Relaxed structures: Cmcm ZrTe5(010) on P63/mmc Ti2AlC(0001)

2 cells of ZrTe5(010) on 14 of Ti2AlC(0001), with [100] along [5-4-10]; the film is strained by +2.2% and +0.5% in the plane and −0.6% along its normal. The learned potential PET-MAD placed the film on the substrate, for up to three pairs of terminations. DFT then relaxed up to 6 Å on each side of the interface, with the rest of the substrate held and the rest of the film rigid, and the same atoms of each slab alone.

The interface (28 Al, 28 C, 40 Te, 56 Ti and 8 Zr atoms), relaxed in r2SCAN+rVV10:
160
Lattice="-1.526 7.9293 0 -13.734 -2.6431 0 0 0 40.32" pbc="T T F"
Al -13.728 -0.883 7.434
Al -10.676 -0.883 7.434
Al -7.624 -0.883 7.434
Al -12.202 1.76 7.434
Al -9.15 1.76 7.434
Al -6.098 1.76 7.434
Al -3.046 1.76 7.434
Al -13.728 4.403 7.434
Al -10.676 4.403 7.434
Al -7.624 4.403 7.434
Al -4.572 4.403 7.434
Al -1.52 4.403 7.434
Al -6.098 7.046 7.434
Al -3.046 7.046 7.434
Ti -12.207 -1.763 9.667
Ti -9.155 -1.762 9.667
Ti -13.733 0.881 9.667
Ti -10.681 0.881 9.667
Ti -7.629 0.881 9.667
Ti -4.577 0.881 9.667
Ti -1.525 0.881 9.667
Ti -12.207 3.524 9.667
Ti -9.155 3.524 9.667
Ti -6.103 3.524 9.667
Ti -3.051 3.524 9.667
Ti -7.629 6.167 9.667
Ti -4.577 6.167 9.667
Ti -1.525 6.167 9.667
C -12.207 -0.001 10.83
C -9.155 -0.001 10.83
C -6.103 -0.001 10.83
C -3.051 -0.001 10.83
C -13.733 2.642 10.83
C -10.681 2.642 10.83
C -7.629 2.642 10.83
C -4.577 2.642 10.83
C -1.525 2.642 10.83
C -12.207 5.285 10.83
C -9.155 5.285 10.83
C -6.103 5.285 10.83
C -3.051 5.285 10.83
C -1.525 7.929 10.83
Ti -13.733 -0.882 11.976
Ti -10.681 -0.881 11.976
Ti -7.629 -0.882 11.976
Ti -4.577 -0.882 11.976
Ti -12.207 1.762 11.976
Ti -9.155 1.762 11.976
Ti -6.103 1.762 11.976
Ti -3.051 1.762 11.976
Ti -13.733 4.405 11.976
Ti -10.681 4.405 11.976
Ti -7.629 4.405 11.976
Ti -4.577 4.405 11.976
Ti -1.525 4.405 11.976
Ti -3.051 7.048 11.976
Al -12.208 -1.762 14.225
Al -9.156 -1.762 14.225
Al -13.734 0.881 14.225
Al -10.682 0.881 14.225
Al -7.63 0.881 14.225
Al -4.578 0.881 14.225
Al -1.526 0.881 14.225
Al -12.208 3.524 14.225
Al -9.156 3.524 14.225
Al -6.104 3.524 14.225
Al -3.052 3.524 14.225
Al -7.63 6.167 14.225
Al -4.578 6.167 14.225
Al -1.526 6.167 14.225
Ti -13.717 -0.881 16.49
Ti -10.666 -0.887 16.52
Ti -7.648 -0.868 16.494
Ti -4.58 -0.864 16.473
Ti -12.195 1.742 16.502
Ti -9.151 1.75 16.515
Ti -6.092 1.765 16.501
Ti -3.04 1.757 16.509
Ti -13.725 4.383 16.473
Ti -10.672 4.38 16.496
Ti -7.643 4.408 16.473
Ti -4.575 4.374 16.48
Ti -1.528 4.382 16.48
Ti -3.058 7.054 16.477
C -13.745 2.642 17.605
C -7.605 2.66 17.624
C -15.243 5.272 17.631
C -9.18 5.272 17.649
C -6.114 5.297 17.567
C -3.067 5.258 17.576
C -12.19 -0.002 17.683
C -9.17 0.003 17.703
C -6.116 0.015 17.655
C -3.054 0.006 17.668
C -10.669 2.609 17.675
C -4.577 2.635 17.695
C -1.495 2.628 17.672
C -12.188 5.25 17.65
Ti -12.199 -1.809 18.715
Ti -4.601 6.147 18.73
Ti -1.59 6.14 18.733
Ti -7.659 6.195 18.717
Ti -13.729 0.926 18.79
Ti -7.638 0.909 18.801
Ti -4.572 0.865 18.791
Ti -1.473 0.875 18.786
Ti -12.192 3.503 18.775
Ti -9.131 3.502 18.793
Ti -3.027 3.487 18.786
Ti -6.123 3.586 18.783
Ti -10.66 6.133 18.811
Ti -10.691 0.872 18.851
Te -13.165 -0.791 20.917
Te -7.71 -0.708 20.949
Te -3.349 5.11 20.899
Te -6.314 5.944 20.93
Te -3.056 1.425 20.992
Te -7.445 2.71 20.979
Te -13.781 3.167 20.958
Te -10.631 4.245 20.962
Te -10.27 0.758 22.123
Zr -2.409 7.511 22.227
Zr -1.365 3.519 22.256
Te -5.433 0.539 23.427
Te -12.343 1.868 23.759
Zr -9.453 3.17 23.821
Te -13.751 5.512 23.904
Zr -8.195 -0.507 23.978
Te -4.797 6.794 24.002
Te -3.676 3.339 24.071
Te -0.992 1.579 24.394
Te -1.821 5.482 24.392
Te -10.093 1.117 25.618
Te -7.389 1.64 25.611
Te -10.856 5.082 25.618
Te -8.152 5.605 25.611
Te -14.255 0.313 27.679
Te -3.225 2.44 27.676
Te -15.018 4.277 27.679
Te -3.988 6.405 27.676
Te -8.309 -0.597 29.074
Te -9.072 3.368 29.074
Zr -1.495 0.714 29.371
Zr -2.258 4.678 29.371
Te -11.291 0.887 29.731
Te -6.194 1.872 29.729
Te -12.054 4.852 29.731
Te -6.957 5.837 29.729
Te -12.665 -1.429 30.877
Te -4.065 0.226 30.884
Te -13.428 2.536 30.877
Te -4.828 4.19 30.884
Zr -8.734 1.379 31.269
Zr -9.497 5.344 31.269
Te -1.839 2.701 31.573
Te -2.601 6.666 31.573
Te -9.706 -0.865 32.965
Te -7.009 -0.343 32.967
Te -10.469 3.1 32.965
Te -7.772 3.622 32.967

The strained slab of Cmcm ZrTe5(010) alone (40 Te and 8 Zr atoms), relaxed in r2SCAN+rVV10:
48
Lattice="-1.526 7.9293 0 -13.734 -2.6431 0 0 0 25.92" pbc="T T F"
Te -13.888 -1.652 6.634
Te -2.845 0.474 6.623
Te -14.651 2.313 6.634
Te -3.609 4.438 6.623
Te -8.76 1.388 8.026
Te -9.524 5.353 8.026
Zr -1.888 2.714 8.321
Zr -2.651 6.678 8.32
Te -10.924 -1.082 8.719
Te -5.833 -0.101 8.697
Te -11.687 2.881 8.72
Te -6.596 3.864 8.696
Te -4.444 2.224 9.84
Te -5.206 6.189 9.84
Te -13.081 0.558 9.863
Te -13.843 4.524 9.862
Zr -8.373 -0.594 10.235
Zr -9.136 3.371 10.235
Te -1.508 0.73 10.523
Te -2.271 4.695 10.523
Te -10.099 1.128 11.926
Te -7.396 1.651 11.92
Te -10.862 5.093 11.926
Te -8.159 5.615 11.92
Te -14.261 0.324 13.987
Te -3.232 2.451 13.985
Te -15.025 4.288 13.987
Te -3.995 6.416 13.985
Te -8.316 -0.586 15.382
Te -9.079 3.379 15.382
Zr -1.502 0.725 15.679
Zr -2.265 4.689 15.679
Te -11.298 0.898 16.04
Te -6.2 1.883 16.037
Te -12.061 4.863 16.04
Te -6.963 5.848 16.037
Te -12.671 -1.418 17.186
Te -4.072 0.237 17.193
Te -13.434 2.547 17.186
Te -4.835 4.201 17.193
Zr -8.741 1.39 17.578
Zr -9.504 5.355 17.578
Te -1.845 2.712 17.882
Te -2.608 6.677 17.882
Te -9.712 -0.854 19.273
Te -7.015 -0.332 19.275
Te -10.475 3.11 19.273
Te -7.778 3.633 19.275
